Relaxed structures: In0.125Ga0.875As/In0.8125Al0.125Ga0.0625P on InP(001)

Each layer is strained to the substrate's lattice, and an alloy is one quasirandom cell.

A superlattice of the two layers (Al4As24Ga21In23P24), relaxed in r2SCAN:
96
Lattice="8.3226 0 0 0 8.3226 0 0 0 33.7384" pbc="T T T"
In 0.008 8.289 0.624
Ga 0.004 4.201 0.664
Ga 4.16 4.194 0.698
Ga 4.159 8.289 0.692
As 6.251 4.256 2.023
As 2.076 4.186 2.072
As 6.165 8.228 2.082
As 2.16 8.305 2.132
Ga 2.096 2.094 3.463
In 6.235 2.096 3.486
Ga 2.094 6.232 3.491
Ga 6.229 6.229 3.488
As 0.102 2.08 4.915
As 4.065 2.088 4.934
As 0.002 6.244 4.851
As 4.161 6.231 4.872
Ga 0.022 4.174 6.243
Ga 4.144 4.173 6.248
Ga 0.021 8.31 6.248
Ga 4.143 8.309 6.255
As 6.245 0.002 7.602
As 2.093 4.175 7.612
As 6.233 4.159 7.581
As 2.08 8.311 7.633
Ga 2.093 2.094 8.97
Ga 6.232 2.093 8.965
Ga 2.092 6.23 8.968
Ga 6.231 6.229 8.96
As 0.001 2.16 10.302
As 0.013 6.164 10.282
As 4.147 6.246 10.34
As 4.162 2.076 10.359
Ga 0.02 4.175 11.714
Ga 4.148 4.174 11.708
Ga 4.145 8.309 11.733
In 0.023 8.312 11.775
As 6.24 4.245 13.027
As 2.091 4.152 13.118
As 2.203 0.012 13.248
As 6.126 8.232 13.159
Ga 2.127 6.204 14.531
Ga 6.197 6.197 14.52
Ga 2.135 2.121 14.583
In 6.202 2.12 14.55
As 8.321 6.236 15.806
As 0.086 2.08 15.939
As 4.163 6.111 15.951
As 4.089 2.203 16.084
In 8.317 4.202 17.448
In 4.165 8.279 17.449
In 8.317 8.276 17.443
Al 4.159 4.199 17.508
P 2.168 4.178 18.821
P 6.15 4.268 18.861
P 6.243 8.216 18.932
P 2.077 8.315 18.89
In 2.094 2.099 20.313
In 6.228 2.095 20.267
In 2.091 6.23 20.313
Al 6.226 6.23 20.267
P 4.276 6.243 21.646
P 8.204 6.23 21.623
P 8.298 2.086 21.744
P 4.184 2.08 21.768
In 4.204 4.202 23.168
In 8.277 4.199 23.163
In 4.202 8.282 23.173
In 8.274 8.28 23.168
P 2.078 4.172 24.564
P 2.085 8.314 24.588
P 6.242 4.264 24.69
P 6.229 8.217 24.713
In 2.099 2.095 26.048
In 6.226 2.092 26.05
In 2.096 6.229 26.044
Ga 6.228 6.226 26.052
P 4.264 6.151 27.439
P 8.218 6.244 27.369
P 8.311 2.074 27.483
P 4.177 2.173 27.553
Al 4.2 4.196 28.835
In 8.275 4.196 28.877
In 4.203 8.287 28.879
In 8.272 8.284 28.893
P 2.2 4.18 30.131
P 6.109 4.266 30.284
P 2.081 8.319 30.276
P 6.233 8.222 30.429
In 2.126 2.134 31.665
In 6.198 2.126 31.715
In 2.119 6.201 31.665
Al 6.196 6.2 31.712
P 8.241 6.117 32.978
P 0.013 2.208 33.095
P 4.234 6.236 33.115
P 4.15 2.086 33.232
